Relaxed point defects in LaZrPd6 (P4/mmm)

Each is one defect in a periodic cell, named by the atoms that it adds and removes. Nearby atoms may have rearranged, and its site needn't be the most stable one. Unless it was free, the lattice is the bulk crystal's, which may come from another functional.

One La vacancy (La7Pd48Zr8), relaxed in r2SCAN:
63
Lattice="-8.198 -8.198 0 0 8.198 8.2022 -16.3961 16.3961 16.4043" pbc="T T T"
Pd -6.266 -6.266 0
La -4.099 -4.099 0
Pd -1.932 -1.932 0
Pd -6.148 -2.05 4.097
Zr -8.198 0 4.126
Zr -4.099 0 4.101
Zr -4.099 4.099 4.101
Zr 0 4.099 4.101
Pd -12.288 -2.049 6.016
Pd -8.198 -2.007 6.028
Pd -10.205 0 6.028
Pd -6.191 0 6.028
Pd -8.198 2.007 6.028
Pd -4.108 2.049 6.016
Pd -6.149 4.09 6.016
Pd -2.049 4.108 6.016
Pd -10.13 1.932 8.202
Pd -14.344 2.052 8.202
La -8.198 4.023 8.202
La -12.297 4.099 8.202
Pd -10.25 6.146 8.202
Pd -6.146 6.146 8.202
La -8.198 8.198 8.202
La -4.023 8.198 8.202
Pd -14.347 4.108 10.388
Pd -10.248 4.09 10.388
Pd -12.306 6.149 10.388
Pd -8.198 6.143 10.38
Pd -10.253 8.198 10.38
Pd -6.143 8.198 10.38
Pd -4.09 10.248 10.388
Pd -8.198 10.253 10.38
Pd -18.446 6.148 12.307
Pd -14.346 6.148 12.307
Pd -10.248 6.148 12.299
Zr -12.297 8.198 12.303
Pd -14.346 10.248 12.307
Pd -10.248 10.248 12.299
Pd -6.148 10.248 12.299
Zr -12.297 12.297 12.303
Zr -8.198 12.297 12.303
Pd -20.504 6.149 14.218
Pd -16.396 6.143 14.226
Pd -18.451 8.198 14.226
Pd -14.341 8.198 14.226
Pd -12.288 10.248 14.218
Pd -16.396 10.253 14.226
Pd -14.347 12.306 14.218
Pd -10.248 12.288 14.218
Pd -18.448 10.25 16.404
La -16.396 12.373 16.404
Pd -14.464 14.464 16.404
La -12.373 16.396 16.404
Pd -22.545 12.288 18.59
Pd -18.446 12.306 18.59
Pd -20.486 14.347 18.59
Pd -16.396 14.39 18.579
Pd -18.403 16.396 18.579
Pd -14.39 16.396 18.579
Pd -16.396 18.403 18.579
Pd -12.306 18.446 18.59
Zr -16.396 16.396 20.481
Pd -18.446 18.446 20.509

One Zr vacancy (La8Pd48Zr7), relaxed in r2SCAN:
63
Lattice="-8.198 -8.198 0 0 8.198 8.2022 -16.3961 16.3961 16.4043" pbc="T T T"
La -4.099 -4.099 0
Pd -10.24 -2.042 4.101
Pd -6.156 -2.042 4.101
Zr -8.198 0 4.101
Pd -6.156 2.042 4.101
Pd -2.086 2.086 4.101
Zr -4.099 4.099 4.101
Pd -12.288 -2.049 6.024
Pd -8.198 -2.038 6.025
Pd -10.236 0 6.025
Pd -6.16 0 6.025
Pd -8.198 2.038 6.025
Pd -4.108 2.049 6.024
Pd -6.149 4.09 6.024
Pd -2.049 4.108 6.024
Pd -10.248 2.05 8.215
La -12.297 4.099 8.202
La -8.198 4.099 8.202
Pd -6.148 6.148 8.189
La -4.099 8.198 8.202
Pd -14.347 4.09 10.38
Pd -10.247 4.108 10.38
Pd -12.288 6.149 10.38
Pd -8.198 6.16 10.379
Pd -10.236 8.198 10.379
Pd -6.16 8.198 10.379
Pd -8.198 10.236 10.379
Pd -4.108 10.247 10.38
Zr -16.396 4.125 12.303
Pd -18.482 6.112 12.303
Pd -14.31 6.112 12.303
Zr -12.323 8.198 12.303
Pd -10.24 10.24 12.303
Pd -14.31 10.284 12.303
Zr -12.297 12.297 12.303
Pd -20.504 6.149 14.226
Pd -16.396 6.158 14.156
Pd -18.436 8.198 14.156
Pd -14.356 8.198 14.156
Pd -16.396 10.238 14.156
Pd -12.288 10.247 14.226
Pd -14.347 12.306 14.226
Pd -10.247 12.288 14.226
La -16.396 8.198 16.309
Pd -22.544 10.248 16.418
Pd -18.446 10.248 16.391
Pd -14.346 10.248 16.391
La -16.396 12.297 16.404
Pd -18.446 14.346 16.418
Pd -14.346 14.346 16.418
Pd -10.248 14.346 16.391
La -12.297 16.396 16.404
La -16.396 16.396 16.499
Pd -22.545 12.306 18.583
Pd -18.445 12.288 18.583
Pd -20.504 14.347 18.583
Pd -12.288 18.445 18.583
Pd -16.396 14.356 18.653
Pd -18.436 16.396 18.653
Pd -14.356 16.396 18.653
Pd -16.396 18.436 18.653
Zr -20.469 16.396 20.505
Zr -16.396 20.469 20.505

One Pd vacancy (La8Pd47Zr8), relaxed in r2SCAN:
63
Lattice="-8.198 -8.198 0 0 8.198 8.2022 -16.3961 16.3961 16.4043" pbc="T T T"
La -8.124 -8.124 0
La -4.173 -4.173 0
Pd -2.05 -2.05 0
Pd -10.248 -2.05 4.101
Pd -6.149 -2.05 4.101
Zr -4.089 -0.01 4.081
Pd -2.05 2.05 4.101
Zr -0.01 4.109 4.121
Pd -12.297 -2.067 6.031
Pd -8.198 -2.032 6.031
Pd -10.23 0 6.031
Pd -6.149 -0.002 5.991
Pd -8.2 2.05 5.991
Pd -4.097 2.05 5.991
Pd -6.149 4.101 5.991
Pd -2.067 4.099 6.031
Pd -14.347 2.05 8.202
Pd -10.221 2.05 8.202
La -8.124 4.025 8.202
La -12.287 4.109 8.202
Pd -10.248 6.149 8.202
Pd -6.149 6.122 8.202
La -8.208 8.188 8.202
La -4.089 8.188 8.202
Pd -14.347 4.104 10.379
Pd -10.23 4.099 10.374
Pd -8.198 6.131 10.374
Pd -12.297 6.166 10.374
Pd -10.265 8.198 10.374
Pd -6.149 8.193 10.379
Pd -8.203 10.248 10.379
Pd -4.094 10.248 10.379
Zr -16.406 4.109 12.283
Zr -12.287 4.109 12.283
Pd -18.446 6.149 12.303
Pd -14.347 6.149 12.303
Zr -16.406 8.188 12.323
Zr -12.287 8.188 12.323
Zr -8.208 8.188 12.283
Pd -14.347 10.248 12.308
Pd -10.248 10.248 12.303
Pd -6.149 10.248 12.298
Zr -12.287 12.307 12.323
Pd -16.396 6.131 14.233
Pd -20.495 6.166 14.233
Pd -18.463 8.198 14.233
Pd -14.347 8.193 14.227
Pd -16.401 10.248 14.227
Pd -12.292 10.248 14.227
Pd -14.347 12.302 14.227
Pd -10.23 12.297 14.233
La -20.569 8.272 16.404
Pd -18.472 10.248 16.404
La -16.406 12.307 16.404
Pd -14.347 14.373 16.404
Pd -22.545 12.299 18.616
Pd -18.463 12.297 18.576
Pd -20.495 14.329 18.576
Pd -16.396 14.364 18.576
Pd -18.428 16.396 18.576
Pd -14.347 16.394 18.616
Pd -16.398 18.446 18.616
Pd -12.295 18.446 18.616
